Relaxed surfaces of InAlP2 (I-42d)

Miller indices refer to the conventional cell with roughly a = 5.7 Å, c = 11.3 Å. A slab's termination, or an adsorbate's site, needn't be the most stable one. Unless it was free, the lattice is the bulk crystal's, which may come from another functional.

A (110) slab (6 Al, 6 In and 12 P atoms), relaxed in r2SCAN+rVV10:
24
Lattice="6.9293 0 0 -2.28 6.5434 0 0 0 24.592" pbc="T T F"
P 2.367 5.838 6.967
P -0.123 2.407 7.173
Al 6.651 0.161 7.727
In 2.099 3.458 7.689
Al -1.056 3.205 9.189
P -1.117 5.587 9.181
In 1.265 6.496 9.187
P 3.628 2.478 9.438
P 0.14 2.507 11.147
Al 2.402 3.215 11.342
In -2.205 6.5 11.33
P 2.338 5.588 11.352
P 3.478 2.317 13.24
Al 1.262 6.487 13.25
In -1.065 3.229 13.262
P -1 5.778 13.445
P 2.488 5.75 15.154
P 0.023 2.315 15.411
In 2.405 3.225 15.405
Al -2.197 6.477 15.403
In 3.239 0.186 16.903
Al 5.511 3.432 16.865
P -1.263 5.679 17.419
P 3.507 2.567 17.625

A (102) slab (12 Al, 12 In and 24 P atoms), relaxed in r2SCAN+rVV10:
48
Lattice="5.6759 0 0 0 16.0154 0 0 0 24.5673" pbc="T T F"
P 4.24 2.151 6.968
P 4.363 6.008 7.054
P 4.041 14.012 7.092
P 4.148 9.86 7.178
In 5.377 0.031 7.678
Al 5.366 4.035 7.713
Al 5.364 7.977 7.745
In 5.372 11.977 7.711
In 2.95 2.007 9.183
In 2.925 6.009 9.169
P 1.49 8.104 9.206
Al 2.927 9.988 9.188
Al 2.946 13.999 9.186
P 1.37 4 9.326
P 1.67 11.998 9.282
P 1.54 15.906 9.407
P 4.343 14.101 11.136
P 4.499 1.98 11.248
P 4.172 9.994 11.24
Al 0.084 3.989 11.331
P 4.319 5.874 11.339
In 0.074 7.985 11.344
In 0.1 11.987 11.324
Al 0.1 15.995 11.315
In 2.912 1.977 13.223
P 1.481 4.087 13.228
Al 2.922 5.973 13.236
In 2.938 13.99 13.243
P 1.661 7.981 13.319
Al 2.938 9.982 13.253
P 1.334 15.983 13.327
P 1.505 11.875 13.431
P 4.208 5.962 15.241
P 4.378 10.071 15.16
P 4.508 13.979 15.285
P 4.327 1.858 15.362
In 0.087 3.953 15.398
In 0.112 7.955 15.384
Al 0.108 11.978 15.381
Al 0.089 15.988 15.379
Al 2.526 1.985 16.822
Al 2.528 5.927 16.854
In 2.54 9.93 16.889
In 2.534 13.999 16.856
P 1.31 0.101 17.39
P 1.525 3.953 17.514
P 1.203 11.965 17.476
P 1.402 7.811 17.599

A (101) slab (12 Al, 12 In and 24 P atoms), relaxed in r2SCAN+rVV10:
48
Lattice="5.6759 0 0 0 12.6429 0 0 0 29.5553" pbc="T T F"
P 4.968 11.561 7.558
In 1.738 2.881 7.989
P 4.24 6.922 8.29
In 5.468 9.155 8.297
P 0.998 0.143 8.5
Al 3.004 11.517 9.094
Al 5.445 5.163 9.274
P 4.318 3.081 9.513
P 1.833 9.508 9.723
Al 2.978 7.511 10.215
Al 5.6 1.209 10.373
P 1.505 5.702 10.761
P 4.2 12.105 11.031
In 2.914 3.715 11.573
In 0.099 10.152 11.595
P 1.279 1.875 12.229
P 4.194 8.189 12.168
In 0.078 6.289 12.815
In 2.819 0.008 13.034
P 4.309 4.335 13.622
P 1.438 10.638 13.695
Al 2.899 8.816 14.072
Al 0.049 2.517 14.151
P 1.648 6.899 14.704
P 4.486 0.624 14.852
Al 2.887 5.005 15.404
Al 0.061 11.349 15.483
P 1.471 3.187 15.933
P 4.276 9.527 15.861
In 5.657 7.514 16.521
In 2.916 1.233 16.741
P 4.117 5.647 17.326
P 1.356 11.976 17.388
In 0.076 3.807 17.983
In 2.937 10.014 17.96
P 1.362 8.06 18.525
P 4.343 1.82 18.794
Al 2.762 6.313 19.182
Al 0.14 0.012 19.34
P 4.671 10.657 19.832
P 1.48 4.441 20.043
Al 2.607 2.359 20.282
Al 0.166 8.649 20.461
P 3.836 7.379 21.056
P 1.402 0.6 21.265
In 2.63 11.011 21.259
In 4.576 4.641 21.566
P 2.13 8.604 21.997

A (211) slab (10 Al, 10 In and 20 P atoms), relaxed in r2SCAN+rVV10 with the first 15 atoms held:
40
Lattice="6.9293 0 0 -0.0446 10.604 0 0 0 26.4808" pbc="T T F"
P 5.819 2.985 11.06
Al 6.885 9.085 11.504
P 4.634 9.718 11.881
In 5.745 5.297 12.123
P 3.368 6.095 12.567
In 4.605 1.509 12.742
P 2.228 2.39 12.985
Al 3.42 8.325 13.361
P 1.17 9.041 13.536
Al 2.28 4.538 13.981
P 0.03 5.171 14.358
In 1.14 0.75 14.6
P 5.693 1.548 15.044
In 6.885 7.566 15.219
P 4.508 8.447 15.461
P 5.505 4.614 7.408
In 0.712 3.36 7.676
P 4.344 0.885 7.828
In 6.796 0.735 8.043
P 3.39 7.57 8.39
Al 5.366 6.477 8.739
Al 4.578 2.991 8.918
P 2.4 3.713 9.515
In 3.53 9.818 9.543
P 1.105 10.585 10.117
In 2.335 6.16 10.19
P 6.851 6.943 10.508
Al 1.145 2.236 10.899
Al 5.769 3.767 15.909
P 3.514 4.518 16.069
Al 4.594 10.528 16.544
P 2.32 0.676 16.958
In 3.671 6.832 17.145
In 1.861 3.151 17.381
P 1.293 7.554 17.457
Al 0.743 9.741 17.855
P 6.551 3.906 18.186
Al 6.595 6.245 18.387
P 5.531 9.845 18.686
P 4.965 7.709 19.195
